Relaxed point defects in XeSrRb2O6 (Fm-3m)

Each is one defect in a periodic cell, named by the atoms that it adds and removes. Nearby atoms may have rearranged, and its site needn't be the most stable one. Unless it was free, the lattice is the bulk crystal's, which may come from another functional.

One interstitial Sr atom (O36Rb12Sr7Xe6, charge +2), loosely relaxed in r2SCAN:
61
Lattice="8.6193 4.3096 -4.3096 4.3096 -8.6193 -4.3096 -4.3096 -4.3096 -8.6193" pbc="T T T"
Rb 6.472 -6.465 -15.071
O 2.462 -8.999 -13.283
O 4.105 -6.749 -12.985
O 8.665 -6.28 -12.975
O 6.717 -4.377 -12.969
Sr 4.351 -4.344 -12.964
Xe 4.371 -8.637 -12.948
O 4.532 -1.957 -12.917
Xe 4.295 -0.05 -12.917
O 6.268 -8.46 -12.799
O 4.154 -8.67 -11.05
O 8.627 -4.364 -11.037
O 0.329 -4.315 -10.994
O 4.541 -0.057 -11.011
Rb 2.161 -10.816 -10.794
Rb 2.129 -6.504 -10.813
Rb 6.472 -6.428 -10.759
Rb 2.478 -2.159 -10.795
Rb 6.529 -2.187 -10.785
O 0.042 -8.64 -10.585
O 4.489 -4.286 -10.587
O -2.389 -4.058 -8.917
O 4.02 -6.221 -8.778
O 2.363 -4.122 -8.825
Xe 0.021 -8.673 -8.659
Sr 4.318 -8.682 -8.679
Xe 4.268 -4.287 -8.678
Sr 8.66 -4.24 -8.728
O 4.503 -2.38 -8.677
O 1.948 -8.633 -8.639
O -0.009 -6.741 -8.643
O 8.931 -6.677 -8.602
O 0.294 -1.974 -8.647
O 8.617 -1.932 -8.62
Sr 4.354 -0.006 -8.62
O 6.72 0.008 -8.585
Sr 0.022 -4.437 -8.533
O 6.207 -4.576 -8.402
O 11.009 -4.519 -8.444
O 4.034 -4.183 -6.742
O 8.677 -0.007 -6.693
Rb 1.962 -6.494 -6.475
Rb 5.155 -6.471 -6.494
Sr 7.832 -6.515 -6.462
Rb 2.129 -2.156 -6.472
Rb 6.483 -2.219 -6.544
Rb 6.474 2.101 -6.508
O 8.885 -4.356 -6.287
O 4.038 -8.767 -6.231
O -0.018 -4.316 -6.232
O 4.086 0.034 -6.212
O 6.268 -0.201 -4.535
O 1.949 -4.344 -4.351
Xe 0.025 -4.31 -4.301
Sr 4.316 -4.281 -4.286
O 0.056 -2.384 -4.318
O 4.125 -1.905 -4.294
Xe 4.379 -0.01 -4.328
O 4.043 -6.735 -4.199
O 2.476 0.355 -3.943
Rb 2.158 -2.177 -2.151

One interstitial Sr atom (O36Rb12Sr7Xe6, charge +1, atomic moments summing to 0.9 μB), loosely relaxed in r2SCAN:
61
Lattice="8.6193 4.3096 -4.3096 4.3096 -8.6193 -4.3096 -4.3096 -4.3096 -8.6193" pbc="T T T"
Rb 6.456 -6.475 -15.059
O 2.416 -9.012 -13.299
O 4.111 -6.715 -12.974
O 8.67 -6.278 -12.98
O 6.719 -4.373 -12.978
Sr 4.349 -4.344 -12.96
Xe 4.371 -8.634 -12.947
O 4.531 -1.96 -12.915
Xe 4.287 -0.052 -12.914
O 6.298 -8.462 -12.79
O 4.154 -8.665 -11.017
O 8.62 -4.357 -11.042
O 0.313 -4.306 -10.954
O 4.538 -0.059 -11.008
Rb 2.173 -10.802 -10.812
Rb 2.132 -6.494 -10.832
Rb 6.474 -6.454 -10.755
Rb 2.465 -2.163 -10.789
Rb 6.529 -2.183 -10.789
O 0.046 -8.643 -10.589
O 4.507 -4.289 -10.583
O -2.4 -4.068 -8.906
O 4.02 -6.225 -8.77
O 2.373 -4.124 -8.831
Xe 0.023 -8.671 -8.664
Sr 4.33 -8.674 -8.679
Xe 4.276 -4.292 -8.674
Sr 8.651 -4.236 -8.733
O 4.518 -2.385 -8.677
O 0.298 -2.015 -8.659
O 1.949 -8.629 -8.632
O -0.009 -6.739 -8.646
O 8.913 -6.639 -8.608
O 8.614 -1.928 -8.618
Sr 4.352 -0.009 -8.62
O 6.72 0.013 -8.589
Sr 0.02 -4.431 -8.538
O 6.209 -4.579 -8.396
O 11.005 -4.527 -8.438
O 4.031 -4.191 -6.74
O 8.677 0.003 -6.693
Rb 1.967 -6.49 -6.479
Rb 5.179 -6.478 -6.486
Sr 7.855 -6.498 -6.471
Rb 6.484 -2.223 -6.515
Rb 2.129 -2.137 -6.479
Rb 6.459 2.09 -6.496
O 8.892 -4.354 -6.328
O 4.027 -8.765 -6.227
O -0.016 -4.319 -6.232
O 4.097 0.016 -6.246
O 6.293 -0.195 -4.521
Xe 0.024 -4.306 -4.301
O 1.949 -4.344 -4.347
Sr 4.327 -4.283 -4.294
O 0.054 -2.381 -4.319
O 4.133 -1.941 -4.3
Xe 4.373 -0.014 -4.33
O 4.03 -6.74 -4.199
O 2.423 0.352 -3.942
Rb 2.171 -2.158 -2.163

O in place of one Rb atom (O37Rb11Sr6Xe6, charge +1), loosely relaxed in r2SCAN:
60
Lattice="8.6193 4.3096 -4.3096 4.3096 -8.6193 -4.3096 -4.3096 -4.3096 -8.6193" pbc="T T T"
Rb 6.533 -6.496 -15.057
O 2.429 -8.562 -12.965
Xe 4.331 -8.61 -12.955
O 6.251 -8.611 -12.988
O 4.274 -1.949 -12.969
O 4.357 -6.675 -12.936
O 8.545 -6.212 -12.913
Sr 4.306 -4.326 -12.87
Xe 8.607 -4.292 -12.91
O 6.669 -4.247 -12.91
O 4.372 -8.628 -11.036
O 0.015 -4.325 -11.041
O 8.604 -4.304 -10.977
O 4.298 -0.049 -11.027
Rb 2.164 -6.489 -10.766
Rb 6.452 -6.451 -10.765
Rb 2.144 -2.162 -10.802
Rb 6.375 -2.229 -10.806
O -0.052 -8.538 -10.518
O 4.228 -4.311 -10.506
O 6.551 0.542 -8.895
O 8.494 -1.857 -8.819
Sr 4.271 -8.633 -8.695
Sr 0.004 -4.259 -8.729
O 10.986 -4.304 -8.657
O 0.041 -1.909 -8.708
Sr 4.204 0.023 -8.653
O 1.911 -8.636 -8.601
O 8.638 -6.705 -8.649
O 4.287 -6.244 -8.596
O -2.381 -4.382 -8.648
Xe 4.296 -4.314 -8.574
O 6.225 -4.32 -8.629
Sr 8.601 -4.322 -8.616
O 4.323 -2.374 -8.589
O 0.027 -6.651 -8.536
O 2.356 -4.294 -8.511
O 8.554 -0.103 -6.724
O 4.337 -4.317 -6.645
O -1.082 -3.76 -6.551
Rb 2.224 -6.556 -6.511
Rb 6.473 -6.469 -6.476
Rb 6.444 -2.196 -6.453
Rb 2.211 -2.098 -6.507
Rb 6.433 2.202 -6.45
O 4.35 -8.643 -6.263
O 8.634 -4.247 -6.272
O 4.341 -0.006 -6.289
O -1.808 -3.005 -5.732
O 2.079 -4.509 -4.427
O 2.385 0.012 -4.35
Xe 4.314 -0.017 -4.354
O 6.246 -0.028 -4.351
O 4.318 -6.726 -4.335
Xe 0.223 -4.274 -4.274
O 4.293 -1.951 -4.348
Xe 8.605 4.292 -4.326
Sr 4.478 -4.375 -4.228
O 0.397 -2.357 -4.142
Rb 2.263 -2.117 -2.085

O in place of one Rb atom (O37Rb11Sr6Xe6, charge -1, atomic moments summing to 1.7 μB), loosely relaxed in r2SCAN:
60
Lattice="8.6193 4.3096 -4.3096 4.3096 -8.6193 -4.3096 -4.3096 -4.3096 -8.6193" pbc="T T T"
Rb 6.439 -6.462 -15.119
O 6.277 -8.629 -13.041
O 4.343 -6.703 -12.962
O 2.404 -8.597 -12.909
Xe 4.325 -8.632 -12.943
Sr 4.262 -4.336 -12.927
O 6.632 -4.305 -12.886
Xe 8.563 -4.332 -12.911
Xe 4.274 -0.031 -12.911
O 8.502 -6.26 -12.85
O 4.254 -2.025 -12.836
O 4.417 -8.597 -11.022
O -0.01 -4.36 -10.992
O 8.565 -4.307 -10.979
O 2.228 -10.694 -10.845
Rb 2.115 -6.534 -10.758
Rb 2.075 -2.234 -10.808
Rb 6.455 -2.187 -10.796
Rb 6.418 -6.482 -10.75
O 1.386 -11.554 -10.618
O -0.095 -8.651 -10.522
O 4.236 -4.394 -10.548
O -2.382 -4.389 -8.806
O 4.251 -2.384 -8.712
O 1.863 -8.659 -8.6
Sr 4.218 -8.705 -8.644
O 8.562 -6.754 -8.631
O -0.03 -6.706 -8.615
O 4.261 -6.271 -8.566
Sr 8.581 -4.36 -8.617
O 10.897 -4.37 -8.55
Sr -0.095 -4.294 -8.572
O 2.325 -4.335 -8.611
Xe 4.252 -4.337 -8.621
O 6.18 -4.322 -8.639
O 8.627 -1.989 -8.593
O 0.046 -1.931 -8.65
Xe 8.603 -0.057 -8.606
Sr 4.336 0.015 -8.568
O 6.673 -0.126 -8.536
O 4.271 -4.249 -6.697
O 8.631 -0.06 -6.672
Rb 2.116 -6.52 -6.452
Rb 2.09 -2.203 -6.457
Rb 6.44 -2.211 -6.455
Rb 6.406 -6.514 -6.441
Rb 6.432 2.121 -6.432
O 8.573 -4.331 -6.256
O 4.163 -8.77 -6.248
O -0.04 -4.396 -6.214
O 4.228 -0.071 -6.241
O 4.219 -6.685 -4.508
Sr 4.339 -4.401 -4.268
O 1.917 -4.34 -4.318
O -0.042 -2.447 -4.284
O 4.25 -1.991 -4.3
O 2.323 -0.053 -4.282
Xe 4.254 -0.065 -4.299
O 6.182 -0.073 -4.342
Rb 2.089 -2.196 -2.135

O in place of one Rb atom (O37Rb11Sr6Xe6, charge -3), loosely relaxed in r2SCAN:
60
Lattice="8.6193 4.3096 -4.3096 4.3096 -8.6193 -4.3096 -4.3096 -4.3096 -8.6193" pbc="T T T"
Rb 6.589 -6.483 -15.108
Xe 4.389 -8.592 -12.972
O 6.33 -8.584 -13.046
O 4.396 -6.659 -12.98
O 4.268 -2.007 -13.014
O 2.46 -8.557 -12.934
Sr 4.298 -4.31 -12.911
Xe 8.583 -4.254 -12.879
O 6.646 -4.216 -12.869
O 8.501 -6.173 -12.72
O 4.466 -8.558 -11.051
O 0.034 -4.293 -10.912
O 8.578 -4.154 -10.943
O 4.373 0.026 -10.911
Rb 2.188 -2.156 -10.792
Rb 6.427 -2.069 -10.756
Rb 2.147 -6.445 -10.738
Rb 6.444 -6.414 -10.711
O 4.279 -4.306 -10.577
O 5.304 1.023 -10.601
O -0.065 -8.608 -10.494
O -2.363 -4.363 -8.9
Sr 4.239 -8.671 -8.757
O 10.911 -4.357 -8.706
O 0.101 -1.895 -8.676
O 1.893 -8.585 -8.566
O 8.589 -6.688 -8.603
O -0.005 -6.621 -8.63
O 4.286 -6.272 -8.593
O 2.306 -4.269 -8.591
Xe 4.288 -4.28 -8.598
O 6.269 -4.279 -8.613
Sr 8.606 -4.325 -8.617
O 4.304 -2.289 -8.626
O 8.707 -1.968 -8.557
Xe 8.682 -0.033 -8.563
Sr -0.083 -4.235 -8.522
O 6.765 -0.094 -8.457
Sr 4.412 0.094 -8.502
O 4.314 -4.244 -6.622
O 8.739 -0.043 -6.629
Rb 2.146 -6.435 -6.496
Rb 6.459 -6.449 -6.489
Rb 6.44 2.13 -6.467
O 4.192 -8.749 -6.446
Rb 2.175 -2.177 -6.443
Rb 6.465 -2.175 -6.437
O 8.641 -4.283 -6.281
O 0.031 -4.367 -6.176
O 4.224 -0.06 -6.199
O 4.24 -6.664 -4.597
Xe 4.281 -8.646 -4.527
O 2.003 -4.331 -4.29
O 6.247 -0.03 -4.313
Sr 4.411 -4.39 -4.237
O 0.06 -2.418 -4.245
O 4.309 -2.001 -4.223
O 2.317 -0.036 -4.224
Xe 4.282 -0.031 -4.248
Rb 2.17 -2.179 -2.164

O in place of one Sr atom (O37Rb12Sr5Xe6, charge -2), loosely relaxed in r2SCAN:
60
Lattice="8.6193 4.3096 -4.3096 4.3096 -8.6193 -4.3096 -4.3096 -4.3096 -8.6193" pbc="T T T"
Rb 6.458 -6.499 -15.06
O 2.301 -8.639 -13.005
O 6.284 -8.628 -12.976
O 4.289 -6.634 -12.995
O 8.677 -6.294 -12.959
Sr 4.301 -4.317 -12.95
Xe 4.287 -8.631 -12.93
O 6.694 -4.344 -12.92
Xe 8.612 -4.333 -12.947
O 4.297 -1.952 -12.924
O 0.021 -4.321 -11.021
O 8.632 -4.342 -10.977
O 4.321 -0.032 -11.005
Rb 2.15 -10.839 -10.806
Rb 2.159 -6.408 -10.848
Rb 6.469 -2.181 -10.794
Rb 2.131 -2.145 -10.759
Rb 6.367 -6.554 -10.712
O -0.032 -8.627 -10.598
O 4.304 -4.28 -10.574
O 3.959 -8.713 -10.124
O 3.627 -8.739 -8.835
O -0.022 -2.004 -8.663
O 2.477 -8.14 -8.586
O 0.009 -6.68 -8.625
O 8.636 -6.683 -8.639
O 4.297 -6.208 -8.634
O -2.386 -4.335 -8.617
Sr -0.01 -4.321 -8.645
O 2.358 -4.276 -8.644
Xe 4.291 -4.308 -8.632
O 6.232 -4.285 -8.624
Sr 8.605 -4.335 -8.617
O 10.977 -4.324 -8.579
O 4.303 -2.378 -8.634
O 8.639 -1.976 -8.616
O 6.678 -0.093 -8.639
Sr 4.3 -0.029 -8.629
Xe 8.614 -0.041 -8.629
O 4.272 -4.272 -6.699
O 8.612 -0.048 -6.693
Rb 6.383 -6.539 -6.534
Rb 6.467 -2.181 -6.459
Rb 6.537 2.199 -6.532
Rb 2.205 -6.438 -6.427
Rb 2.055 -2.094 -6.41
O 0 -4.388 -6.259
O 8.605 -4.336 -6.252
O 4.339 0.012 -6.271
O 4.273 -8.617 -6.227
O 4.296 -6.697 -4.27
O 1.929 -4.35 -4.312
Sr 4.302 -4.311 -4.331
O -0.036 -2.452 -4.337
O 4.335 -1.933 -4.347
O 2.395 0.003 -4.347
Xe 4.302 0.002 -4.338
O 6.24 0.023 -4.337
Xe 8.604 4.295 -4.324
Rb 2.058 -2.068 -2.279

O in place of one Sr atom (O37Rb12Sr5Xe6, charge -4), loosely relaxed in r2SCAN:
60
Lattice="8.6193 4.3096 -4.3096 4.3096 -8.6193 -4.3096 -4.3096 -4.3096 -8.6193" pbc="T T T"
Rb 6.462 -6.474 -15.045
O 2.291 -8.633 -13.001
O 6.294 -8.647 -12.963
O 4.285 -6.624 -12.986
Xe 4.285 -8.634 -12.918
O 8.556 -6.319 -12.941
Sr 4.319 -4.313 -12.937
O 6.667 -4.33 -12.896
Xe 8.606 -4.317 -12.937
O 4.319 -1.943 -12.905
O 0.055 -4.32 -11.004
O 4.321 -0.004 -10.989
O 8.572 -4.325 -10.924
Rb 6.477 -2.186 -10.768
Rb 2.183 -10.716 -10.735
Rb 2.2 -6.518 -10.739
Rb 6.385 -6.533 -10.723
Rb 2.156 -2.157 -10.732
O -0.132 -8.62 -10.62
O 4.315 -4.276 -10.6
O 4.281 -8.651 -10.305
O 3.994 -8.528 -8.929
O 2.594 -8.586 -8.731
O -0.035 -2.007 -8.678
O 8.675 -6.676 -8.613
O -0.104 -6.631 -8.629
O 4.308 -6.287 -8.629
O -2.376 -4.285 -8.596
Sr -0.011 -4.319 -8.626
O 2.324 -4.293 -8.634
Xe 4.298 -4.33 -8.615
O 6.279 -4.284 -8.588
Sr 8.614 -4.315 -8.616
O 10.981 -4.329 -8.578
O 4.308 -2.364 -8.612
O 8.623 -1.949 -8.624
Sr 4.304 -0.011 -8.615
O 6.672 -0.037 -8.61
O 4.267 -4.283 -6.65
O 8.634 -0.033 -6.672
Rb 2.206 -6.549 -6.576
Rb 6.531 2.257 -6.582
Rb 6.37 -6.532 -6.546
Rb 6.469 -2.185 -6.461
Rb 2.066 -2.082 -6.415
O -0.027 -4.331 -6.262
O 4.377 0.02 -6.25
O 4.3 -8.622 -6.219
O 8.62 -4.318 -6.242
Xe 4.306 -8.617 -4.313
O 4.276 -6.68 -4.281
O 1.943 -4.354 -4.346
Xe 0.004 -4.308 -4.316
Sr 4.293 -4.305 -4.314
O 0.012 -2.394 -4.289
O 4.366 -1.925 -4.331
O 2.435 0.008 -4.321
Xe 4.334 0.009 -4.319
O 6.268 0.019 -4.316
Rb 2.09 -2.077 -2.241

O in place of one Sr atom (O37Rb12Sr5Xe6, charge -3, atomic moments summing to 0.9 μB), loosely relaxed in r2SCAN:
60
Lattice="8.6193 4.3096 -4.3096 4.3096 -8.6193 -4.3096 -4.3096 -4.3096 -8.6193" pbc="T T T"
Rb 6.462 -6.473 -15.048
O 2.292 -8.633 -13.008
O 6.291 -8.649 -12.995
O 4.289 -6.619 -12.98
Xe 4.288 -8.628 -12.934
O 8.556 -6.307 -12.934
Sr 4.312 -4.31 -12.941
O 6.657 -4.323 -12.904
Xe 8.591 -4.309 -12.932
O 4.306 -1.939 -12.904
O 0.055 -4.322 -11.005
O 4.322 -0.009 -10.997
O 8.544 -4.317 -10.924
Rb 6.478 -2.17 -10.79
Rb 2.14 -2.14 -10.756
Rb 2.174 -10.729 -10.747
Rb 2.189 -6.526 -10.744
Rb 6.402 -6.53 -10.733
O -0.118 -8.612 -10.617
O 4.313 -4.246 -10.559
O 4.305 -8.67 -10.214
O 4.034 -8.588 -8.884
O 2.687 -8.634 -8.667
O -0.034 -2.001 -8.699
O 8.666 -6.679 -8.617
O -0.104 -6.625 -8.628
O 4.309 -6.176 -8.632
O -2.384 -4.298 -8.594
Sr -0.011 -4.314 -8.634
O 2.364 -4.261 -8.643
Xe 4.298 -4.284 -8.62
O 6.235 -4.252 -8.595
Sr 8.609 -4.325 -8.62
O 10.983 -4.322 -8.579
Xe 12.922 -4.311 -8.621
O 4.301 -2.355 -8.615
O 8.627 -1.965 -8.616
O 6.681 -0.067 -8.624
Sr 4.302 0.009 -8.619
Xe 8.616 -0.031 -8.635
O 4.262 -4.26 -6.689
O 8.628 -0.04 -6.695
Rb 2.203 -6.546 -6.551
Rb 6.526 2.23 -6.555
Rb 6.379 -6.537 -6.537
Rb 6.475 -2.166 -6.443
Rb 2.08 -2.085 -6.415
O -0.013 -4.375 -6.26
O 8.604 -4.31 -6.252
O 4.367 0.014 -6.253
O 4.298 -8.621 -6.212
O 4.283 -6.688 -4.279
O 1.927 -4.371 -4.349
Sr 4.29 -4.311 -4.314
O -0.005 -2.445 -4.329
O 4.357 -1.931 -4.335
O 2.428 0.009 -4.319
Xe 4.329 0.005 -4.319
O 6.265 0.016 -4.314
Rb 2.087 -2.084 -2.243

O in place of one Xe atom (O37Rb12Sr6Xe5, charge +2), loosely relaxed in r2SCAN:
60
Lattice="8.6193 4.3096 -4.3096 4.3096 -8.6193 -4.3096 -4.3096 -4.3096 -8.6193" pbc="T T T"
Rb 6.446 -6.462 -15.069
O 4.19 -1.851 -13.101
O 6.255 -8.679 -12.996
O 4.342 -6.717 -12.966
O 8.634 -6.238 -12.963
O 2.389 -8.628 -12.914
Xe 4.321 -8.643 -12.949
Sr 4.295 -4.367 -12.946
O 6.674 -4.316 -12.944
O 0.146 -11.098 -12.617
O 0.766 -12.229 -12.272
O 4.662 0.188 -11.109
O 4.376 -8.611 -11.018
O -0.033 -4.297 -10.966
O 8.612 -4.321 -11.004
Rb 2.17 -6.462 -10.778
Rb 6.471 -6.473 -10.785
Rb 2.169 -2.168 -10.784
Rb 6.483 -2.205 -10.756
Rb 2.317 -10.595 -10.604
O 0.012 -8.61 -10.557
O 4.333 -4.312 -10.564
O 11.231 -4.427 -8.776
Sr 4.324 -8.614 -8.653
O 8.634 -1.955 -8.651
Xe -0.012 -8.612 -8.625
O 1.925 -8.564 -8.594
O -0.061 -6.673 -8.612
O 8.632 -6.685 -8.605
O 4.334 -6.247 -8.613
Sr 0.1 -4.315 -8.617
O 2.407 -4.318 -8.63
Xe 4.336 -4.315 -8.63
O 6.265 -4.313 -8.622
Sr 8.628 -4.329 -8.637
O 4.328 -2.379 -8.645
O -0.046 -1.96 -8.613
Sr 4.311 -0.004 -8.565
O 6.694 -0.01 -8.643
O 4.328 -4.321 -6.694
O 8.631 -0.027 -6.707
Rb 2.172 -6.469 -6.48
Rb 6.468 -6.444 -6.487
Rb 2.178 -2.159 -6.466
Rb 6.474 -2.167 -6.471
Rb 6.383 2.057 -6.548
O 8.615 -4.353 -6.262
O -0.033 -4.312 -6.263
O 4.205 -8.844 -6.179
O 4.296 -0.01 -6.219
O 8.186 3.756 -4.872
O 1.948 -4.361 -4.349
Xe 0.013 -4.332 -4.326
Sr 4.329 -4.251 -4.317
O 0.043 -2.397 -4.298
O 4.302 -1.923 -4.282
O 2.37 0.012 -4.275
Xe 4.303 0.003 -4.287
O 6.235 0 -4.28
Rb 2.174 -2.213 -2.201

O in place of one Xe atom (O37Rb12Sr6Xe5, charge -2, atomic moments summing to 1.8 μB), loosely relaxed in r2SCAN:
60
Lattice="8.6193 4.3096 -4.3096 4.3096 -8.6193 -4.3096 -4.3096 -4.3096 -8.6193" pbc="T T T"
Rb 6.434 -6.459 -15.094
O 8.623 -6.272 -13.061
O 4.041 -1.883 -13.082
O 6.326 -8.601 -13.035
O 4.334 -6.625 -12.958
O 6.61 -4.314 -12.958
O 2.371 -8.6 -12.889
Xe 4.342 -8.592 -12.939
Sr 4.262 -4.278 -12.933
Xe 8.58 -4.291 -12.932
O 0.253 -11.092 -12.503
O 0.796 -12.205 -11.874
O 4.422 -8.566 -10.953
O 8.556 -4.393 -10.972
O -0.054 -4.352 -10.924
Rb 6.439 -6.469 -10.766
Rb 2.158 -6.45 -10.759
Rb 2.09 -2.212 -10.774
Rb 6.453 -2.188 -10.772
Rb 2.398 -10.532 -10.613
O -0.011 -8.494 -10.571
O 4.311 -4.311 -10.582
O 11.023 -4.531 -8.772
O 4.295 -2.326 -8.656
O 8.611 -1.995 -8.66
O 6.654 -0.004 -8.717
O 1.934 -8.554 -8.582
Sr 4.288 -8.62 -8.552
O 8.57 -6.695 -8.571
O 4.316 -6.285 -8.583
Sr 8.622 -4.354 -8.63
Sr -0.025 -4.283 -8.574
O 2.324 -4.33 -8.622
Xe 4.299 -4.315 -8.607
O 6.266 -4.305 -8.596
O 0.028 -1.944 -8.606
Sr 4.324 0.007 -8.595
Xe 8.631 -0.03 -8.616
O -0.086 -6.639 -8.517
O -2.453 -4.12 -8.289
O 8.545 -0.068 -6.661
O 4.294 -4.327 -6.629
Rb 2.172 -2.159 -6.451
Rb 6.444 -2.184 -6.454
Rb 6.333 2.041 -6.539
Rb 2.158 -6.502 -6.434
Rb 6.433 -6.491 -6.393
O 0.083 -4.298 -6.252
O 8.607 -4.314 -6.291
O 4.252 -0.017 -6.266
O 4.027 -8.877 -6.165
O 8.086 3.805 -4.769
Sr 4.335 -4.361 -4.273
O 0.049 -2.376 -4.252
O 4.264 -2.004 -4.297
Xe 4.264 -0.04 -4.277
O 6.23 -0.037 -4.283
O 1.975 -4.383 -4.236
O 2.297 -0.031 -4.248
Rb 2.097 -2.14 -2.103

O in place of one Xe atom (O37Rb12Sr6Xe5, charge +1, atomic moments summing to 0.9 μB), loosely relaxed in r2SCAN:
60
Lattice="8.6193 4.3096 -4.3096 4.3096 -8.6193 -4.3096 -4.3096 -4.3096 -8.6193" pbc="T T T"
Rb 6.5 -6.505 -15.118
O 4.104 -1.927 -13.17
O 6.271 -8.683 -12.994
O 4.377 -6.698 -12.971
O 8.621 -6.213 -12.968
Sr 4.278 -4.314 -12.954
O 6.655 -4.308 -12.96
O 2.408 -8.589 -12.909
Xe 4.337 -8.624 -12.944
O 0.261 -11.037 -12.636
O 0.917 -12.16 -12.22
O 4.728 0.23 -11.063
O 4.394 -8.593 -11.008
O -0.062 -4.309 -10.964
O 8.574 -4.298 -11.015
Rb 2.175 -6.453 -10.775
Rb 6.468 -6.469 -10.787
Rb 6.46 -2.184 -10.768
Rb 2.196 -2.148 -10.829
Rb 2.335 -10.557 -10.57
O -0.009 -8.572 -10.557
O 4.34 -4.31 -10.556
O 11.097 -4.529 -8.838
O 8.639 -1.971 -8.667
Xe -0.037 -8.587 -8.63
Sr 4.301 -8.625 -8.591
O 1.899 -8.523 -8.606
O 8.593 -6.711 -8.602
O -0.094 -6.648 -8.612
O 4.345 -6.243 -8.609
Sr 0.102 -4.298 -8.609
O 2.417 -4.315 -8.622
Xe 4.35 -4.31 -8.623
O 6.279 -4.31 -8.617
Sr 8.677 -4.346 -8.647
O 4.338 -2.375 -8.636
O -0.043 -1.943 -8.602
Sr 4.333 0.014 -8.604
O 6.71 -0.028 -8.61
Xe 8.641 -0.04 -8.634
O 4.342 -4.318 -6.689
O 8.671 -0.07 -6.71
Rb 6.463 -6.452 -6.47
Rb 2.179 -2.16 -6.464
Rb 6.486 -2.168 -6.47
Rb 6.366 2.049 -6.549
Rb 2.201 -6.518 -6.444
O 8.625 -4.352 -6.259
O -0.038 -4.321 -6.261
O 4.118 -8.898 -6.22
O 4.276 -0.031 -6.221
O 8.153 3.76 -4.844
O 1.957 -4.376 -4.366
Sr 4.341 -4.287 -4.306
O 0.059 -2.416 -4.301
O 4.271 -1.942 -4.275
O 2.349 -0.009 -4.28
Xe 4.278 -0.018 -4.287
O 6.206 -0.031 -4.269
Rb 2.117 -2.196 -2.18

O in place of one Xe atom (O37Rb12Sr6Xe5, charge +3, atomic moments summing to 4.3 μB), loosely relaxed in r2SCAN:
60
Lattice="8.6193 4.3096 -4.3096 4.3096 -8.6193 -4.3096 -4.3096 -4.3096 -8.6193" pbc="T T T"
O 8.233 -8.435 -15.447
Rb 6.307 -6.371 -14.957
O 8.561 -6.247 -12.956
O 2.354 -8.675 -12.939
Xe 4.285 -8.654 -12.928
O 6.21 -8.657 -12.926
O 4.257 -6.735 -12.908
Sr 4.286 -4.454 -12.919
O 6.664 -4.265 -12.933
Xe 8.607 -4.314 -12.931
O 0.234 -11.865 -11.965
O 4.303 -8.646 -11.001
O -0.028 -4.301 -10.973
O 8.612 -4.319 -10.995
Rb 2.149 -6.482 -10.769
Rb 6.447 -6.469 -10.776
Rb 6.442 -2.155 -10.77
Rb 2.297 -10.671 -10.636
O 0.034 -8.669 -10.557
O 4.283 -4.289 -10.571
Rb 2.062 -2.22 -10.634
O -2.601 -4.436 -9.401
Sr 4.316 -8.605 -8.691
O 6.251 -4.268 -8.675
O 6.666 -0.032 -8.668
O 1.931 -8.628 -8.563
O -0.03 -6.688 -8.644
O 8.652 -6.674 -8.615
O 4.34 -6.243 -8.619
Sr 0.087 -4.328 -8.605
O 2.393 -4.33 -8.608
Xe 4.321 -4.303 -8.634
Sr 8.593 -4.291 -8.636
O 4.29 -2.372 -8.648
O -0.053 -1.973 -8.624
O 8.617 -1.944 -8.632
Sr 4.261 -0.017 -8.598
Xe 8.605 -0.015 -8.632
O 4.337 -4.317 -6.702
O 8.579 0.007 -6.688
Rb 6.277 1.965 -6.697
Rb 6.575 -6.256 -6.596
Rb 2.108 -6.422 -6.53
Rb 2.161 -2.17 -6.457
Rb 6.435 -2.165 -6.469
O -0.031 -4.302 -6.255
O 8.639 -4.313 -6.251
O 4.243 -0.008 -6.213
O 7.31 3.434 -4.584
O 8.118 2.513 -4.383
O 1.918 -4.361 -4.34
Sr 4.311 -4.329 -4.335
O 0.013 -2.38 -4.263
O 4.332 -1.918 -4.294
Xe 4.305 0.006 -4.294
O 6.235 0.041 -4.299
O 3.723 -6.935 -4.222
O 2.368 0.015 -4.226
Rb 2.294 -2.407 -2.317
O 0.811 0.007 -1.637

O in place of one Xe atom (O37Rb12Sr6Xe5, charge -1, atomic moments summing to 2.7 μB), loosely relaxed in r2SCAN:
60
Lattice="8.6193 4.3096 -4.3096 4.3096 -8.6193 -4.3096 -4.3096 -4.3096 -8.6193" pbc="T T T"
Rb 6.411 -6.445 -15.075
O 8.621 -6.285 -13.059
O 4.05 -1.89 -13.059
O 6.315 -8.62 -13.027
O 6.607 -4.312 -12.957
O 2.362 -8.617 -12.892
Xe 4.334 -8.603 -12.934
O 4.327 -6.639 -12.945
Sr 4.259 -4.292 -12.929
Xe 8.58 -4.3 -12.938
O 0.241 -11.087 -12.547
O 0.79 -12.191 -11.958
O 8.553 -4.389 -10.973
O 4.412 -8.572 -10.948
O -0.06 -4.347 -10.924
Rb 2.143 -6.473 -10.771
Rb 6.454 -6.481 -10.783
Rb 2.072 -2.202 -10.781
Rb 6.489 -2.195 -10.776
Rb 2.396 -10.534 -10.587
O -0.007 -8.537 -10.586
O 4.323 -4.313 -10.54
O 11.023 -4.522 -8.749
O 8.602 -1.996 -8.658
O 6.643 -0.011 -8.713
O 1.938 -8.553 -8.58
O 8.564 -6.691 -8.568
O 4.322 -6.24 -8.578
Sr 8.623 -4.351 -8.63
Sr 0.025 -4.299 -8.586
O 2.387 -4.32 -8.621
Xe 4.312 -4.312 -8.61
O 6.237 -4.299 -8.592
O 4.303 -2.374 -8.648
O 0.019 -1.956 -8.6
Sr 4.315 -0.001 -8.563
Xe 8.623 -0.03 -8.617
Sr 4.288 -8.619 -8.545
O -0.079 -6.64 -8.543
O -2.447 -4.092 -8.323
O 4.298 -4.304 -6.677
O 8.547 -0.065 -6.66
Rb 6.34 2.048 -6.533
Rb 2.125 -6.515 -6.435
Rb 6.475 -6.473 -6.416
Rb 6.468 -2.166 -6.438
Rb 2.146 -2.145 -6.433
O 0.06 -4.294 -6.261
O 8.601 -4.32 -6.283
O 4.248 -0.02 -6.251
O 4.051 -8.859 -6.13
O 8.081 3.793 -4.746
O 1.972 -4.388 -4.255
Sr 4.325 -4.314 -4.292
O 4.254 -1.987 -4.295
Xe 4.262 -0.03 -4.274
O 6.224 -0.036 -4.269
O 0.046 -2.373 -4.247
O 2.299 -0.02 -4.242
Rb 2.103 -2.167 -2.119
